Relaxed structures: C2/m BiS2(10-1) on F-43m CdS(100)

2 cells of BiS2(10-1) on 6 of CdS(100), with [010] along [01-1]; the film is strained by +3.0% and −2.2% in the plane and −0.2% along its normal. The learned potential PET-MAD placed the film on the substrate, for up to three pairs of terminations. DFT then relaxed up to 6 Å on each side of the interface, with the rest of the substrate held and the rest of the film rigid, and the same atoms of each slab alone.

The interface (32 Bi, 48 Cd and 112 S atoms), relaxed in r2SCAN+rVV10:
192
Lattice="0 8.2902 0 -12.4352 -4.1451 0 0 0 57.6" pbc="T T F"
Cd -8.288 -0.008 6.686
Cd -12.433 4.137 6.686
Cd -4.143 4.137 6.686
S -10.613 -0.001 6.89
S -5.963 -0.002 6.887
S -2.323 -0.001 6.89
S -10.108 4.143 6.887
S -6.468 4.144 6.89
S -1.817 4.143 6.887
Cd -10.362 -2.076 8.378
Cd -10.362 2.071 8.38
Cd -6.217 2.069 8.378
Cd -2.072 2.071 8.38
Cd -6.217 6.216 8.38
Cd -2.072 6.214 8.378
S -8.29 -2.06 9.863
S -8.289 2.061 9.863
S -4.145 2.085 9.863
S 0.001 2.061 9.863
S -4.144 6.206 9.863
S 0 6.23 9.863
Cd -8.29 0 11.312
Cd -4.145 0 11.312
Cd 0 0 11.312
Cd -8.29 4.145 11.312
Cd -4.145 4.145 11.312
Cd 0 4.145 11.312
S -10.363 0 12.778
S -6.218 0 12.778
S -2.072 0 12.778
S -10.363 4.145 12.778
S -6.218 4.145 12.778
S -2.072 4.145 12.778
Cd -10.363 -2.072 14.243
Cd -6.218 -2.073 14.243
Cd -10.363 2.072 14.243
Cd -6.218 2.073 14.243
Cd -2.072 2.072 14.243
Cd -2.072 6.218 14.243
S -8.29 -2.072 15.709
S -8.29 2.072 15.709
S -4.145 2.072 15.709
S 0 2.072 15.709
S -4.145 6.218 15.709
S 0 6.218 15.709
Cd -8.29 0 17.175
Cd -4.145 0 17.175
Cd 0 0 17.175
Cd -8.29 4.145 17.175
Cd -4.145 4.145 17.175
Cd 0 4.145 17.175
S -10.363 0 18.64
S -6.218 0 18.64
S -2.072 0 18.64
S -10.363 4.145 18.64
S -6.218 4.145 18.64
S -2.072 4.145 18.64
Cd -10.363 -2.072 20.106
Cd -6.218 -2.073 20.106
Cd -10.363 2.072 20.106
Cd -6.218 2.073 20.106
Cd -2.072 2.072 20.106
Cd -2.072 6.218 20.106
S -8.29 -2.072 21.571
S -8.29 2.072 21.571
S -4.145 2.072 21.571
S 0 2.072 21.571
S -4.145 6.218 21.571
S 0 6.218 21.571
Cd -8.29 0 23.037
Cd -4.145 0 23.037
Cd 0 0 23.037
Cd -8.29 4.145 23.037
Cd -4.145 4.145 23.037
Cd 0 4.145 23.037
S -10.378 0.008 24.407
S -6.199 -0.009 24.487
S -2.072 0.012 24.522
S -10.366 4.139 24.462
S -2.073 4.159 24.524
S -6.214 4.129 24.562
Cd -10.343 -2.042 25.846
Cd -10.334 2.04 25.869
Cd -6.236 -2.033 26.009
Cd -6.24 2.005 26.02
Cd -2.042 2.085 25.994
Cd -2.036 6.232 25.997
S -12.352 -2.035 27.396
S -8.38 -1.812 27.361
S -8.375 1.779 27.397
S -12.349 2.128 27.405
S -4.109 2.067 27.496
S -4.108 6.211 27.494
Cd -8.261 4.134 27.751
Cd -12.333 0.05 28.825
Cd -12.358 -4.087 28.866
Bi -4.208 -0.005 29.419
Bi -4.159 4.142 29.42
S -7.089 -0.111 29.924
S -7.038 4.1 30.027
S -1.799 0.019 30.46
S -1.757 4.165 30.455
S -10.576 -0.043 30.796
S -10.571 4.127 30.777
Bi -8.323 1.795 31.122
Bi -8.306 -2.169 31.164
S -4.175 2.061 31.412
S -4.171 6.211 31.413
S -11.565 0.031 32.633
S -5.842 2.105 32.574
S -11.569 4.182 32.611
S -5.829 6.252 32.587
Bi -1.263 2.067 32.736
Bi -1.26 6.215 32.736
S -8.343 0.031 33.441
S -8.362 4.165 33.453
S -2.822 0.02 33.885
S -2.817 4.167 33.885
Bi -5.854 0.071 34.51
Bi -5.896 4.204 34.509
Bi -9.567 -2.076 34.981
Bi -9.567 2.069 34.981
S -0.332 2.079 35.371
S -0.332 6.224 35.371
S -7.134 -2.03 35.901
S -7.134 2.115 35.901
Bi -1.917 -0.004 36.347
Bi -1.917 4.141 36.347
S -3.962 2.062 36.476
S -3.962 6.207 36.476
S -9.619 -0.016 36.966
S -9.619 4.13 36.966
S -11.42 0.073 37.951
S -11.42 4.218 37.951
S -4.642 2.141 38.432
S -4.642 6.286 38.432
Bi -6.682 0.041 38.567
Bi -6.682 4.186 38.567
S -1.471 2.081 39.012
S -1.471 6.226 39.012
S -8.269 -2.035 39.544
S -8.269 2.11 39.544
Bi -11.477 -2.016 39.938
Bi -11.477 2.129 39.938
Bi -2.543 -0.003 40.633
Bi -2.543 4.142 40.633
S -5.743 0.006 41.023
S -5.743 4.152 41.023
S -0.11 0.042 41.553
S -0.11 4.187 41.553
Bi -7.329 -2.077 41.999
Bi -7.329 2.069 41.999
S -9.373 -0.011 42.128
S -9.373 4.134 42.128
S -2.595 2.057 42.618
S -2.595 6.202 42.618
S -4.396 2.145 43.603
S -4.396 6.29 43.603
S -10.053 0.069 44.084
S -10.053 4.214 44.084
Bi -12.093 -2.031 44.219
Bi -12.093 2.114 44.219
S -6.882 0.008 44.665
S -6.882 4.154 44.665
S -1.245 0.037 45.196
S -1.245 4.182 45.196
Bi -4.452 0.056 45.59
Bi -4.452 4.201 45.59
Bi -8.083 -2.144 46.121
Bi -8.083 2.001 46.121
S -11.174 -2.066 46.68
S -11.174 2.079 46.68
S -5.627 2.122 47.117
S -5.627 6.267 47.117
Bi -0.397 0.215 47.784
S -2.45 2.036 47.807
Bi -0.397 4.36 47.784
S -2.45 6.181 47.807
S -8.072 -0.014 48.079
S -8.072 4.131 48.079
S -9.82 0.207 49.119
S -9.82 4.352 49.119
Bi -5.486 0.598 49.611
Bi -5.486 4.743 49.611
S -3.222 2.168 49.718
S -3.222 6.313 49.718
S -12.336 -2.297 50.334
S -12.336 1.848 50.334
Bi -10.011 -1.908 50.874
S -6.654 -1.784 50.929
Bi -10.011 2.237 50.874
S -6.654 2.361 50.929

The strained slab of C2/m BiS2(10-1) alone (32 Bi and 64 S atoms), relaxed in r2SCAN+rVV10:
96
Lattice="0 8.2902 0 -12.4352 -4.1451 0 0 0 34.56" pbc="T T F"
S -7.334 -0.23 6.668
Bi -4.013 -0.124 6.675
S -7.334 3.916 6.669
Bi -4.015 4.021 6.674
S -1.702 0.244 7.234
S -1.704 4.389 7.233
S -10.782 -0.093 7.83
S -10.782 4.052 7.832
Bi -8.564 -2.634 7.973
Bi -8.563 1.51 7.973
S -4.227 1.909 8.454
S -4.227 6.054 8.454
S -5.97 2.137 9.492
S -5.97 6.282 9.492
S -11.56 0.059 9.742
S -11.56 4.204 9.744
Bi -1.158 1.936 9.788
Bi -1.159 6.08 9.788
S -8.384 0.009 10.466
S -8.386 4.154 10.464
S -2.822 0.041 10.868
S -2.823 4.185 10.869
Bi -5.931 0.133 11.482
Bi -5.933 4.278 11.482
Bi -9.568 -2.079 11.98
Bi -9.568 2.066 11.98
S -0.333 2.076 12.37
S -0.333 6.221 12.37
S -7.135 -2.033 12.9
S -7.135 2.112 12.9
Bi -1.918 -0.007 13.346
Bi -1.918 4.138 13.346
S -3.963 2.059 13.475
S -3.963 6.204 13.475
S -9.619 -0.019 13.966
S -9.619 4.126 13.966
S -11.421 0.07 14.95
S -11.421 4.215 14.95
S -4.643 2.138 15.432
S -4.643 6.283 15.432
Bi -6.683 0.038 15.567
Bi -6.683 4.183 15.567
S -1.472 2.078 16.012
S -1.472 6.223 16.012
S -8.27 -2.038 16.543
S -8.27 2.107 16.543
Bi -11.477 -2.019 16.937
Bi -11.477 2.126 16.937
Bi -2.544 -0.007 17.632
Bi -2.544 4.138 17.632
S -5.744 0.003 18.022
S -5.744 4.148 18.022
S -0.111 0.039 18.552
S -0.111 4.184 18.552
Bi -7.329 -2.08 18.999
Bi -7.329 2.065 18.999
S -9.374 -0.014 19.127
S -9.374 4.131 19.127
S -2.595 2.054 19.618
S -2.595 6.199 19.618
S -4.397 2.142 20.602
S -4.397 6.287 20.602
S -10.054 0.066 21.084
S -10.054 4.211 21.084
Bi -12.094 -2.034 21.219
Bi -12.094 2.111 21.219
S -6.883 0.005 21.664
S -6.883 4.151 21.664
S -1.245 0.034 22.195
S -1.245 4.179 22.195
Bi -4.453 0.053 22.589
Bi -4.453 4.198 22.589
Bi -8.084 -2.148 23.121
Bi -8.084 1.997 23.121
S -11.175 -2.069 23.68
S -11.175 2.076 23.68
S -5.628 2.119 24.117
S -5.628 6.264 24.117
Bi -0.397 0.212 24.784
S -2.451 2.033 24.806
Bi -0.397 4.357 24.784
S -2.451 6.178 24.806
S -8.073 -0.017 25.078
S -8.073 4.128 25.078
S -9.821 0.204 26.118
S -9.821 4.349 26.118
Bi -5.486 0.595 26.61
Bi -5.486 4.74 26.61
S -3.223 2.165 26.718
S -3.223 6.31 26.718
S -12.337 -2.3 27.333
S -12.337 1.845 27.333
Bi -10.011 -1.911 27.874
S -6.654 -1.787 27.928
Bi -10.011 2.234 27.874
S -6.654 2.358 27.928

The interface (32 Bi, 48 Cd and 112 S atoms), relaxed in r2SCAN+rVV10:
192
Lattice="0 8.2902 0 -12.4352 -4.1451 0 0 0 60.48" pbc="T T F"
S -10.463 -0.009 7.171
S -2.173 -0.009 7.171
S -6.318 4.136 7.171
Cd -10.338 -1.608 8.929
Cd -10.334 1.603 8.918
Cd -2.044 1.603 8.918
Cd -6.193 2.537 8.929
Cd -6.189 5.748 8.918
Cd -2.048 6.682 8.929
S -12.427 -2.077 10.332
S -8.274 -2.069 10.329
S -12.419 2.076 10.329
S -8.282 2.068 10.332
S -4.129 2.076 10.329
S -4.137 6.213 10.332
Cd -8.271 -0.001 11.806
Cd -4.167 0.001 11.801
Cd -12.416 4.144 11.806
Cd -8.312 4.146 11.801
Cd -4.126 4.144 11.806
Cd -0.021 4.146 11.801
S -10.363 0 13.259
S -6.218 0 13.259
S -2.072 0 13.259
S -10.363 4.145 13.259
S -6.218 4.145 13.259
S -2.072 4.145 13.259
Cd -10.363 -2.072 14.724
Cd -6.218 -2.073 14.724
Cd -10.363 2.072 14.724
Cd -6.218 2.073 14.724
Cd -2.072 2.072 14.724
Cd -2.072 6.218 14.724
S -8.29 -2.072 16.19
S -8.29 2.072 16.19
S -4.145 2.072 16.19
S 0 2.072 16.19
S -4.145 6.218 16.19
S 0 6.218 16.19
Cd -8.29 0 17.655
Cd -4.145 0 17.655
Cd 0 0 17.655
Cd -8.29 4.145 17.655
Cd -4.145 4.145 17.655
Cd 0 4.145 17.655
S -10.363 0 19.121
S -6.218 0 19.121
S -2.072 0 19.121
S -10.363 4.145 19.121
S -6.218 4.145 19.121
S -2.072 4.145 19.121
Cd -10.363 -2.072 20.586
Cd -6.218 -2.073 20.586
Cd -10.363 2.072 20.586
Cd -6.218 2.073 20.586
Cd -2.072 2.072 20.586
Cd -2.072 6.218 20.586
S -8.29 -2.072 22.052
S -8.29 2.072 22.052
S -4.145 2.072 22.052
S 0 2.072 22.052
S -4.145 6.218 22.052
S 0 6.218 22.052
Cd -8.29 0 23.517
Cd -4.145 0 23.517
Cd 0 0 23.517
Cd -8.29 4.145 23.517
Cd -4.145 4.145 23.517
Cd 0 4.145 23.517
S -10.363 0 24.983
S -6.218 0 24.983
S -2.072 0 24.983
S -10.363 4.145 24.983
S -6.218 4.145 24.983
S -2.072 4.145 24.983
Cd -10.289 2.083 26.445
Cd -6.182 2.081 26.425
Cd -6.161 6.209 26.441
Cd -2.083 6.204 26.42
Cd -10.536 -2.079 26.457
Cd -2.066 2.089 26.454
S -8.349 -2.027 27.788
S -12.402 1.919 27.808
S -4.148 2.121 27.884
S -4.116 6.163 27.88
S -8.232 2.263 27.954
S -0.089 1.952 28.105
Cd -8.231 0.068 29.163
Cd -3.892 -0.006 29.319
Cd -8.607 4.368 29.37
Cd -0.42 8.007 29.38
Cd -4.077 4.079 29.534
Cd -0.075 4.127 29.463
S -6.171 -0.207 30.581
S -10.703 3.927 30.729
S -10.201 -0.053 30.805
S -1.989 4.905 30.939
S -2.14 7.026 30.994
S -2.823 1.788 31.152
Bi -5.263 5.743 31.743
S -7.701 4.801 31.829
Bi -5.107 1.878 32.109
Bi -9.756 2.117 32.236
Bi -9.137 -1.669 33.087
S -11.386 -2.945 33.304
S -11.848 1.159 33.363
S -4.348 -0.042 33.787
S -4.325 3.962 33.794
S -6.16 -0.306 34.742
S -6.107 3.915 34.833
S -11.978 -2.329 35.221
Bi -1.541 -0.249 35.331
S -12.031 1.908 35.282
Bi -1.583 3.85 35.359
S -8.817 1.795 35.739
S -8.716 -2.359 35.766
S -3.156 1.867 36.327
S -3.168 5.999 36.301
Bi -6.387 1.749 36.683
Bi -6.209 5.923 36.745
Bi -9.861 -0.295 37.384
Bi -9.861 3.85 37.384
S -0.626 3.86 37.774
S -0.626 8.005 37.774
S -7.428 -0.249 38.304
S -7.428 3.896 38.304
Bi -2.211 1.777 38.75
Bi -2.211 5.922 38.75
S -4.256 -0.302 38.879
S -4.256 3.843 38.879
S -9.913 -2.38 39.369
S -9.913 1.765 39.369
S -11.714 -2.291 40.354
S -11.714 1.854 40.354
S -4.936 -0.223 40.835
S -4.936 3.922 40.835
Bi -6.976 -2.323 40.97
Bi -6.976 1.822 40.97
S -1.765 -0.283 41.416
S -1.765 3.862 41.416
S -8.563 -0.254 41.947
S -8.563 3.891 41.947
Bi -11.771 -0.235 42.341
Bi -11.771 3.91 42.341
Bi -2.837 1.777 43.036
Bi -2.837 5.923 43.036
S -6.037 1.787 43.426
S -6.037 5.932 43.426
S -0.404 1.823 43.956
S -0.404 5.968 43.956
Bi -7.622 -0.296 44.402
Bi -7.622 3.849 44.402
S -9.667 -2.375 44.531
S -9.667 1.77 44.531
S -2.889 -0.307 45.022
S -2.889 3.838 45.022
S -4.69 -0.219 46.006
S -4.69 3.926 46.006
S -10.347 -2.296 46.487
S -10.347 1.85 46.487
Bi -12.387 -0.251 46.623
Bi -12.387 3.895 46.623
S -7.176 -2.356 47.068
S -7.176 1.789 47.068
S -1.539 1.818 47.599
S -1.539 5.963 47.599
Bi -4.746 1.837 47.993
Bi -4.746 5.982 47.993
Bi -8.377 -0.364 48.524
Bi -8.377 3.781 48.524
S -11.468 -0.285 49.084
S -11.468 3.86 49.084
S -5.921 -0.242 49.52
S -5.921 3.903 49.52
S -2.744 -0.328 50.21
Bi -0.691 1.996 50.187
S -2.744 3.817 50.21
Bi -0.691 6.141 50.187
S -8.366 -2.378 50.482
S -8.366 1.767 50.482
S -10.114 -2.157 51.522
S -10.114 1.988 51.522
Bi -5.78 -1.766 52.014
Bi -5.78 2.379 52.014
S -3.516 -0.196 52.122
S -3.516 3.949 52.122
S -0.195 3.629 52.737
S -0.195 7.774 52.737
Bi -10.305 -0.127 53.277
S -6.948 -0.003 53.332
Bi -10.305 4.018 53.277
S -6.948 4.142 53.332
